Relaxed point defects in BiAsO4 (P21/c)

Each is one defect in a periodic cell, named by the atoms that it adds and removes. Nearby atoms may have rearranged, and its site needn't be the most stable one. Unless it was free, the lattice is the bulk crystal's, which may come from another functional.

As in place of one O atom (As13Bi12O47, charge +5), loosely relaxed in r2SCAN:
72
Lattice="-6.7446 7.2107 -0.0114 -1.7758 -7.2107 -6.6616 -4.9688 -7.2107 6.6502" pbc="T T T"
O -8.212 -1.139 -5.914
As -7.391 -2.499 -5.263
O -4.137 -7.165 -5.02
Bi -8.539 0.749 -4.904
As -5.233 -5.961 -4.656
O -6.233 -2.127 -4.091
O -4.286 -4.578 -4.033
O -6.515 0.629 -3.579
O -6.403 -6.373 -3.466
As -2.901 -3.637 -3.338
O -8.681 -0.815 -3.164
O -1.987 -5.036 -2.667
O -3.989 -9.771 -2.592
O -8.905 -5.213 -2.597
Bi -6.534 -8.288 -2.078
As -9.868 -1.216 -1.992
As -2.865 -0.319 -2.006
Bi -6.678 -1.004 -1.85
O -4.326 -7.245 -1.782
O -6.676 -3.555 -1.575
O -4.445 0.028 -1.639
O -6.664 3.653 -1.455
As -7.877 -4.725 -1.354
Bi -11.099 -4.612 -1.447
Bi -4.428 2.73 -1.392
As -7.814 2.457 -1.183
Bi -4.711 -4.952 -1.022
O -1.909 -1.224 -0.978
O -8.769 -8.548 -0.92
O -6.854 -5.991 -0.715
O -8.822 -1.5 -0.695
O -7.03 1.045 -0.747
O -9.067 -4.338 -0.181
O -2.348 -4.404 -0.133
O -4.488 4.527 0.063
O -11.333 -2.871 0.166
O -4.497 -3.109 0.291
O -6.282 -1.005 0.648
O -6.604 -8.341 0.679
O -11.513 -5.587 0.704
O -4.678 -6.036 0.842
O -4.549 1.782 0.826
Bi -9.255 -9.299 1.035
O -9.229 -7.032 1.334
As -5.657 -9.572 1.379
As -5.661 -2.41 1.354
Bi -9.13 -2.646 1.462
Bi -2.466 -2.763 1.57
O -6.787 3.539 1.628
Bi -6.921 -6.339 1.722
O -6.889 -3.514 1.715
O -6.88 -10.808 1.781
As -10.398 -5.941 1.928
O -9.08 -0.038 1.938
Bi -6.722 1.001 1.863
As -3.599 -6.168 2.183
O -2.923 -4.674 2.645
O -9.544 -4.645 2.612
O -4.491 -2.034 2.554
O -11.406 -2.067 2.673
O -7.496 -8.11 3.089
O -4.841 -6.562 3.297
O -6.811 -0.776 3.323
O -8.907 -2.485 3.996
O -7.235 -5.796 4.328
As -8.069 -1.077 4.445
O -4.995 -3.76 4.766
O -9.23 0.084 4.848
Bi -11.381 -1.027 4.905
As -6.069 -4.891 5.364
O -5.201 -6.167 6.056
O -7.272 -4.181 6.33

As in place of one O atom (As13Bi12O47, charge +7), loosely relaxed in r2SCAN:
72
Lattice="-6.7446 7.2107 -0.0114 -1.7758 -7.2107 -6.6616 -4.9688 -7.2107 6.6502" pbc="T T T"
O -8.272 -1.102 -5.857
As -7.451 -2.488 -5.24
Bi -1.742 -6.009 -4.694
As -5.325 -6.188 -4.464
O -4.075 -7.387 -4.197
O -4.538 -4.736 -4.101
O -6.355 -2.059 -4.031
O -6.48 0.815 -3.558
O -6.626 -6.45 -3.378
O -8.605 -0.603 -2.972
O -4.086 -9.706 -2.803
O -3.886 -2.589 -2.759
O -2.043 -4.916 -2.702
O -8.923 -5.223 -2.527
As -3.4 -8.228 -2.439
As -3.06 -1.228 -2.221
Bi -6.876 -8.573 -2.1
O -4.214 -0.017 -2.147
Bi -6.498 -0.869 -1.97
O -6.747 -10.859 -1.771
Bi -4.397 -4.387 -1.659
O -6.649 -3.599 -1.651
O -4.481 -7.055 -1.585
Bi -10.888 -4.702 -1.545
Bi -4.325 2.55 -1.364
O -6.638 3.728 -1.422
As -7.811 -4.77 -1.29
As -7.794 2.506 -1.344
O -2.033 -1.353 -0.9
O -8.807 -8.753 -0.787
O -6.984 1.105 -0.778
O -9.745 -1.408 -0.628
O -7.134 -6.093 -0.495
O -9.07 -4.097 -0.264
O -2.325 -4.366 -0.22
O -4.462 -2.828 0.039
As -4.106 -7.51 0.133
O -4.517 4.267 0.222
O -5.6 -8.327 0.599
O -4.578 -5.839 0.685
O -11.381 -5.501 0.699
O -6.649 -1.153 0.653
O -4.474 1.077 0.765
As -5.659 -2.419 1.187
Bi -9.272 -9.861 1.326
Bi -2.361 -2.718 1.308
O -6.906 -10.618 1.388
O -9.158 -7.255 1.535
O -6.763 -3.677 1.594
O -9.736 -0.199 1.574
Bi -8.896 -2.76 1.682
O -6.847 3.536 1.684
Bi -6.629 1.01 1.829
As -10.29 -6.057 1.873
Bi -7.139 -5.99 1.885
As -5.888 -9.461 1.988
As -3.728 -5.95 2.254
O -9.194 -4.839 2.448
O -4.6 -2.071 2.464
O -11.151 -2.575 2.598
O -9.364 2.453 2.562
O -6.801 -8.3 3.043
O -4.891 -6.304 3.365
O -7.02 -0.882 3.372
O -7.232 -5.31 4.124
O -8.919 -2.634 4.099
As -8.145 -1.211 4.64
O -9.275 0.034 4.879
Bi -11.52 -0.938 5.203
As -6.098 -4.833 5.305
O -5.286 -6.121 6.077
O -7.311 -4.334 6.434

As in place of one O atom (As13Bi12O47, charge -1), loosely relaxed in r2SCAN:
72
Lattice="-6.7446 7.2107 -0.0114 -1.7758 -7.2107 -6.6616 -4.9688 -7.2107 6.6502" pbc="T T T"
O -8.316 -1.244 -6.096
As -7.48 -2.545 -5.398
Bi -4.233 -2.589 -5.181
O -4.166 -7.118 -4.909
Bi -8.558 0.795 -4.931
As -5.388 -5.991 -4.643
O -6.497 -2.107 -4.096
O -4.743 -4.57 -3.981
O -6.563 -6.504 -3.494
O -6.529 0.72 -3.494
O -8.71 -0.854 -3.162
O -8.936 -5.113 -2.612
O -10.662 -2.593 -2.566
O -4.11 -2.452 -2.528
O -2.331 -5.419 -2.398
As -9.897 -1.192 -1.973
As -3.184 -1.122 -1.985
Bi -6.683 -1.019 -1.947
Bi -6.654 -8.146 -1.845
O -4.38 -7.264 -1.74
O -4.338 0.077 -1.727
O -6.704 3.49 -1.66
O -6.684 -3.566 -1.587
O -6.636 -10.843 -1.458
Bi -4.35 2.601 -1.461
As -7.855 -4.757 -1.36
Bi -4.362 -4.585 -1.394
Bi -11.066 -4.542 -1.439
As -7.89 2.338 -1.308
O -7.01 -6.113 -0.77
O -8.818 -8.666 -0.697
O -8.802 -1.455 -0.7
O -2.111 -1.508 -0.74
O -7.072 0.99 -0.678
O -9.069 -11.562 -0.154
O -9.016 -4.342 -0.165
O -2.3 -4.307 -0.143
O -11.049 -2.805 0.127
O -4.533 4.255 0.095
O -4.411 -2.874 0.221
O -6.239 -8.091 0.642
O -11.371 -5.809 0.663
O -4.634 -5.691 0.726
O -4.681 1.496 0.732
O -6.421 -1.089 0.769
As -5.485 -9.487 1.314
Bi -9.081 -2.561 1.429
Bi -2.381 -2.629 1.436
As -5.602 -2.443 1.39
O -6.76 -3.644 1.607
O -6.881 3.491 1.559
O -9.086 0.104 1.728
O -9.078 -7.12 1.793
Bi -6.795 -6.188 1.871
Bi -6.804 0.944 1.854
As -10.329 -6.002 1.991
As -3.571 -5.989 2.015
As -6.841 -10.877 2.407
O -11.034 -1.734 2.438
O -9.648 -4.558 2.566
O -2.834 -4.579 2.612
O -4.529 -2.104 2.654
O -4.764 -6.377 3.199
O -6.948 -7.868 3.507
O -6.942 -0.749 3.506
O -7.124 -5.063 4.054
O -8.854 -2.604 4.074
As -8.117 -1.196 4.676
Bi -11.629 -0.991 4.694
O -9.352 -0.061 4.879
As -6.085 -4.786 5.36
O -5.336 -6.213 5.932

As in place of one O atom (As13Bi12O47, charge -3), loosely relaxed in r2SCAN:
72
Lattice="-6.7446 7.2107 -0.0114 -1.7758 -7.2107 -6.6616 -4.9688 -7.2107 6.6502" pbc="T T T"
O -8.378 -1.252 -6.005
As -7.494 -2.567 -5.389
O -4.228 -7.114 -5.177
Bi -8.573 0.739 -4.812
As -5.363 -6.097 -4.389
O -6.521 -2.167 -4.076
O -4.727 -4.536 -3.995
O -6.895 -6.462 -3.568
O -6.534 0.66 -3.501
O -8.708 -0.858 -3.004
O -4.766 -6.694 -2.662
O -8.997 -4.972 -2.551
O -4.114 -2.38 -2.636
O -4.022 -9.624 -2.449
O -2.293 -5.416 -2.414
Bi -6.598 -8.044 -2.012
Bi -6.728 -1.177 -1.95
As -3.14 -1.123 -2.028
O -6.687 3.483 -1.68
O -6.656 -10.861 -1.571
Bi -4.377 -4.643 -1.622
Bi -11.109 -4.384 -1.583
O -6.617 -3.686 -1.613
As -9.876 -1.077 -1.644
O -4.212 0.097 -1.633
Bi -4.333 2.509 -1.355
As -7.883 -4.768 -1.299
As -7.874 2.35 -1.303
O -7.076 -6.17 -0.779
O -8.545 -1.934 -0.77
O -2.056 -1.63 -0.829
O -8.82 -8.642 -0.688
O -7.054 0.972 -0.732
O -9.059 -11.535 -0.2
O -2.24 -4.348 -0.096
O -8.918 -4.476 0.026
O -4.574 4.306 0.07
O -10.962 -2.836 0.204
O -4.36 -2.783 0.195
O -6.082 -8.044 0.643
O -11.392 -5.883 0.657
O -4.677 -5.621 0.662
O -6.379 -1.031 0.735
O -4.647 1.555 0.89
As -5.42 -9.468 1.336
Bi -2.367 -2.526 1.33
Bi -9.192 -9.771 1.425
Bi -8.965 -2.669 1.443
As -5.542 -2.364 1.352
O -6.67 -3.586 1.623
O -9.178 0.105 1.551
O -6.888 3.472 1.554
Bi -6.814 1.012 1.705
O -9.084 -7.166 1.825
Bi -6.799 -6.205 1.832
As -3.593 -5.955 1.926
As -10.349 -6.04 1.978
As -6.857 -10.872 2.336
O -10.999 -1.784 2.511
O -9.659 -4.615 2.595
O -2.878 -4.554 2.602
O -4.474 -1.989 2.615
O -4.768 -6.385 3.126
O -6.993 -0.83 3.449
O -6.903 -7.867 3.471
O -7.132 -5.108 4.033
O -8.828 -2.704 4.132
Bi -11.553 -0.98 4.639
As -8.106 -1.267 4.663
O -9.354 -0.123 4.811
As -6.081 -4.818 5.327
O -5.339 -6.232 5.912

As in place of one O atom (As13Bi12O47, charge +2, atomic moments summing to 0.7 μB), loosely relaxed in r2SCAN:
72
Lattice="-6.7446 7.2107 -0.0114 -1.7758 -7.2107 -6.6616 -4.9688 -7.2107 6.6502" pbc="T T T"
As -7.342 -2.637 -5.431
Bi -8.491 0.522 -5.1
O -4.083 -7.256 -4.904
As -5.303 -6.116 -4.692
As -2.792 -4.208 -4.168
O -6.325 -1.987 -4.228
O -4.557 -4.739 -3.901
O -6.521 -6.507 -3.548
O -6.541 0.748 -3.548
O -8.666 -0.789 -3.192
O -10.588 -2.584 -2.65
O -8.883 -5.208 -2.628
O -2.281 -5.126 -2.543
O -3.944 -2.634 -2.484
As -9.875 -1.173 -2.028
As -3.168 -1.197 -1.976
Bi -6.589 -8.193 -1.894
Bi -6.652 -0.941 -1.888
O -4.377 -0.016 -1.876
O -4.373 -7.258 -1.812
O -6.765 3.63 -1.737
O -6.668 -3.578 -1.638
O -6.552 -10.813 -1.512
Bi -11.049 -4.499 -1.49
As -7.851 -4.766 -1.366
As -7.884 2.456 -1.3
Bi -4.534 -4.604 -1.246
O -8.876 -8.62 -0.839
O -7.041 1.075 -0.801
O -6.935 -6.083 -0.747
O -2.114 -1.463 -0.691
O -8.794 -1.373 -0.733
O -9.016 -4.3 -0.206
O -2.298 -4.39 -0.1
O -11.095 -2.707 0.063
O -4.311 4.242 0.094
O -4.426 -2.941 0.266
O -8.498 -11.41 0.366
O -6.443 5.84 0.488
O -6.517 -8.295 0.692
O -4.65 -5.841 0.74
O -11.468 -5.595 0.668
O -6.362 -1.071 0.693
O -4.484 1.489 0.654
Bi -9.259 -9.238 1.221
As -5.616 -9.717 1.314
Bi -9.173 -2.454 1.345
As -5.633 -2.439 1.406
O -9.177 -7.001 1.531
Bi -2.427 -2.645 1.453
O -6.774 -3.639 1.65
O -6.705 3.409 1.569
Bi -6.732 -6.29 1.739
O -9.089 0.058 1.806
As -10.397 -5.89 1.945
Bi -6.765 0.937 1.864
As -3.575 -6.027 2.056
O -11.19 -1.811 2.409
O -2.866 -4.597 2.61
O -9.622 -4.535 2.592
O -4.493 -2.056 2.616
O -4.816 -6.382 3.198
O -6.93 -0.808 3.388
O -6.985 -7.989 3.452
O -9.011 -2.517 4.018
O -7.234 -4.871 4.427
As -8.177 -1.13 4.516
Bi -11.642 -1.006 4.57
O -9.347 0.037 4.819
Bi -9.386 -4.59 4.993
As -5.991 -4.706 5.56
O -5.302 -6.223 5.925

As in place of one O atom (As13Bi12O47, charge +4, atomic moments summing to 0.8 μB), loosely relaxed in r2SCAN:
72
Lattice="-6.7446 7.2107 -0.0114 -1.7758 -7.2107 -6.6616 -4.9688 -7.2107 6.6502" pbc="T T T"
O -8.197 -1.126 -5.98
As -7.362 -2.497 -5.359
O -4.11 -7.196 -4.978
Bi -8.548 0.713 -5.001
As -5.287 -6.045 -4.698
O -6.246 -2.082 -4.162
O -4.504 -4.689 -3.858
As -2.945 -3.826 -3.682
O -6.485 -6.475 -3.554
O -6.576 0.691 -3.586
O -8.704 -0.756 -3.219
O -10.637 -2.589 -2.651
O -8.885 -5.219 -2.63
O -2.177 -5.042 -2.614
O -3.728 -2.779 -2.463
Bi -6.577 -8.228 -2.025
As -9.874 -1.201 -2.038
As -3.075 -1.202 -1.908
Bi -6.68 -0.991 -1.913
O -4.366 -7.278 -1.796
O -4.375 -0.176 -1.778
O -6.696 3.633 -1.66
O -6.599 -10.864 -1.612
O -6.666 -3.575 -1.604
Bi -11.059 -4.556 -1.523
As -7.847 -4.774 -1.372
As -7.823 2.467 -1.244
Bi -4.713 -4.885 -1.062
O -8.869 -8.375 -0.904
O -6.832 -6.039 -0.774
O -8.792 -1.457 -0.761
O -7.045 1.038 -0.819
O -2.031 -1.548 -0.652
O -8.949 -11.354 -0.198
O -9.022 -4.362 -0.194
O -2.287 -4.452 -0.087
O -4.445 4.515 0.004
O -11.136 -2.754 0.068
O -4.443 -3.04 0.26
O -11.469 -5.649 0.648
O -6.311 -1.043 0.649
O -6.661 -8.423 0.745
O -4.525 1.677 0.726
O -4.689 -5.971 0.84
Bi -9.228 -9.254 0.997
As -5.549 -9.613 1.311
Bi -9.079 -2.599 1.352
As -5.623 -2.426 1.357
Bi -2.406 -2.724 1.478
O -6.754 3.54 1.515
O -9.164 -7.052 1.611
O -6.809 -3.6 1.62
O -9.068 -0.01 1.828
Bi -6.752 0.972 1.806
As -10.405 -5.928 1.941
Bi -6.815 -6.196 2.003
As -3.556 -6.114 2.118
O -11.2 -1.83 2.483
O -2.853 -4.659 2.623
O -9.63 -4.567 2.584
O -4.505 -2.071 2.595
O -4.805 -6.407 3.275
O -6.875 -0.781 3.301
O -6.936 -8.037 3.492
O -8.85 -2.533 3.976
O -7.176 -5.136 4.082
As -8.146 -1.056 4.409
Bi -11.581 -0.971 4.729
O -9.363 0.064 4.704
Bi -9.252 -4.486 5.113
As -6.055 -4.771 5.325
O -5.391 -6.216 5.947

As in place of one O atom (As13Bi12O47, charge +6, atomic moments summing to 0.8 μB), loosely relaxed in r2SCAN:
72
Lattice="-6.7446 7.2107 -0.0114 -1.7758 -7.2107 -6.6616 -4.9688 -7.2107 6.6502" pbc="T T T"
O -8.311 -1.107 -5.889
Bi -4.293 -2.601 -5.262
As -7.446 -2.453 -5.253
Bi -1.706 -6.023 -4.75
As -5.346 -6.117 -4.461
O -4.098 -7.318 -4.287
O -4.59 -4.663 -4.043
O -6.354 -2.001 -4.047
O -6.452 0.87 -3.545
O -6.648 -6.409 -3.38
O -8.597 -0.571 -3.118
O -4.017 -9.702 -2.781
O -2.049 -4.885 -2.761
O -3.982 -2.456 -2.618
As -3.359 -8.201 -2.502
O -8.923 -5.266 -2.517
Bi -6.925 -8.459 -2.028
As -3.175 -1.092 -2.004
Bi -6.546 -0.807 -1.909
O -6.794 -10.771 -1.769
O -4.394 0.058 -1.811
O -4.49 -7.097 -1.652
Bi -4.425 -4.341 -1.645
O -6.655 -3.639 -1.643
Bi -10.877 -4.767 -1.536
O -6.684 3.807 -1.521
As -7.819 2.563 -1.402
As -7.798 -4.83 -1.274
Bi -4.371 2.585 -1.309
O -8.93 -8.704 -0.783
O -6.98 1.186 -0.81
O -9.499 -1.223 -0.731
O -2.159 -1.306 -0.646
O -7.126 -6.175 -0.527
O -2.315 -4.314 -0.257
O -9.057 -4.133 -0.273
O -9.122 -11.526 -0.186
As -4.035 -7.559 0.065
O -4.438 -2.878 0.144
O -4.497 4.306 0.229
O -5.411 -8.557 0.383
O -4.464 -5.909 0.624
O -11.283 -5.786 0.599
O -6.572 -1.123 0.65
O -4.518 1.218 0.788
O -6.903 -10.744 1.223
Bi -2.379 -2.687 1.304
As -5.632 -2.392 1.269
O -9.824 -0.377 1.649
O -9.113 -7.376 1.717
O -6.676 -3.691 1.657
Bi -8.829 -2.838 1.67
O -6.807 3.539 1.682
As -5.715 -9.719 1.844
As -10.237 -6.131 1.886
Bi -6.654 1.064 1.871
O -11.019 -3.353 1.99
Bi -7.08 -6.079 2.084
As -3.684 -6.036 2.236
O -9.09 -4.938 2.413
O -4.569 -1.973 2.518
O -9.283 2.333 2.528
O -4.916 -6.211 3.319
O -7.051 -0.871 3.363
O -6.93 -7.942 3.493
O -9.036 -2.587 4.055
O -7.265 -5.198 4.153
As -8.221 -1.186 4.593
O -9.356 0.072 4.736
Bi -11.722 -0.909 5.158
As -6.124 -4.74 5.34
O -5.298 -6.06 6.044

As in place of one O atom (As13Bi12O47, charge -2, atomic moments summing to 0.6 μB), loosely relaxed in r2SCAN:
72
Lattice="-6.7446 7.2107 -0.0114 -1.7758 -7.2107 -6.6616 -4.9688 -7.2107 6.6502" pbc="T T T"
O -8.402 -1.282 -5.955
As -7.513 -2.611 -5.366
O -4.225 -7.135 -5.18
Bi -8.599 0.619 -4.767
As -5.357 -6.093 -4.402
O -4.722 -4.534 -4.02
O -6.555 -2.188 -4.047
O -6.887 -6.441 -3.564
O -6.547 0.636 -3.514
O -8.717 -0.794 -2.947
O -4.742 -6.693 -2.679
O -4.047 -2.421 -2.672
O -2.24 -5.162 -2.551
O -8.986 -4.969 -2.536
O -4.002 -9.629 -2.446
Bi -6.579 -8.022 -2.021
As -3.118 -1.139 -2.041
Bi -6.728 -1.141 -1.895
Bi -4.383 -4.617 -1.659
O -4.204 0.079 -1.67
O -6.692 3.542 -1.675
Bi -11.099 -4.406 -1.598
O -6.606 -3.68 -1.594
As -9.898 -1.088 -1.603
O -6.656 -10.867 -1.548
Bi -4.302 2.499 -1.369
As -7.867 -4.769 -1.285
As -7.872 2.405 -1.311
O -7.062 -6.176 -0.771
O -8.544 -1.929 -0.757
O -2.055 -1.633 -0.819
O -7.097 0.986 -0.77
O -8.844 -8.616 -0.661
O -9.056 -11.516 -0.197
O -2.264 -4.372 -0.1
O -8.892 -4.479 0.048
O -4.578 4.311 0.091
O -10.95 -2.827 0.222
O -4.372 -2.777 0.179
O -11.387 -5.886 0.642
O -6.031 -8.022 0.652
O -4.695 -5.592 0.696
O -6.394 -1.039 0.726
O -4.646 1.529 0.873
Bi -2.399 -2.539 1.332
As -5.545 -2.365 1.347
Bi -9.336 -9.637 1.42
As -5.359 -9.42 1.356
Bi -8.931 -2.703 1.466
O -6.903 3.427 1.541
O -9.198 0.089 1.564
O -6.668 -3.584 1.652
Bi -6.817 1 1.714
O -9.101 -7.188 1.834
Bi -6.773 -6.192 1.838
As -3.597 -5.958 1.939
As -6.939 -10.941 1.974
As -10.363 -6.049 1.971
O -9.655 -4.64 2.61
O -2.879 -4.563 2.627
O -4.467 -1.98 2.598
O -11.007 -1.842 2.596
O -4.777 -6.399 3.136
O -6.876 -7.949 3.438
O -6.97 -0.826 3.461
O -7.14 -5.148 4.055
O -8.791 -2.713 4.138
As -8.099 -1.26 4.663
Bi -11.547 -0.96 4.688
O -9.346 -0.115 4.793
As -6.082 -4.824 5.341
O -5.348 -6.238 5.936
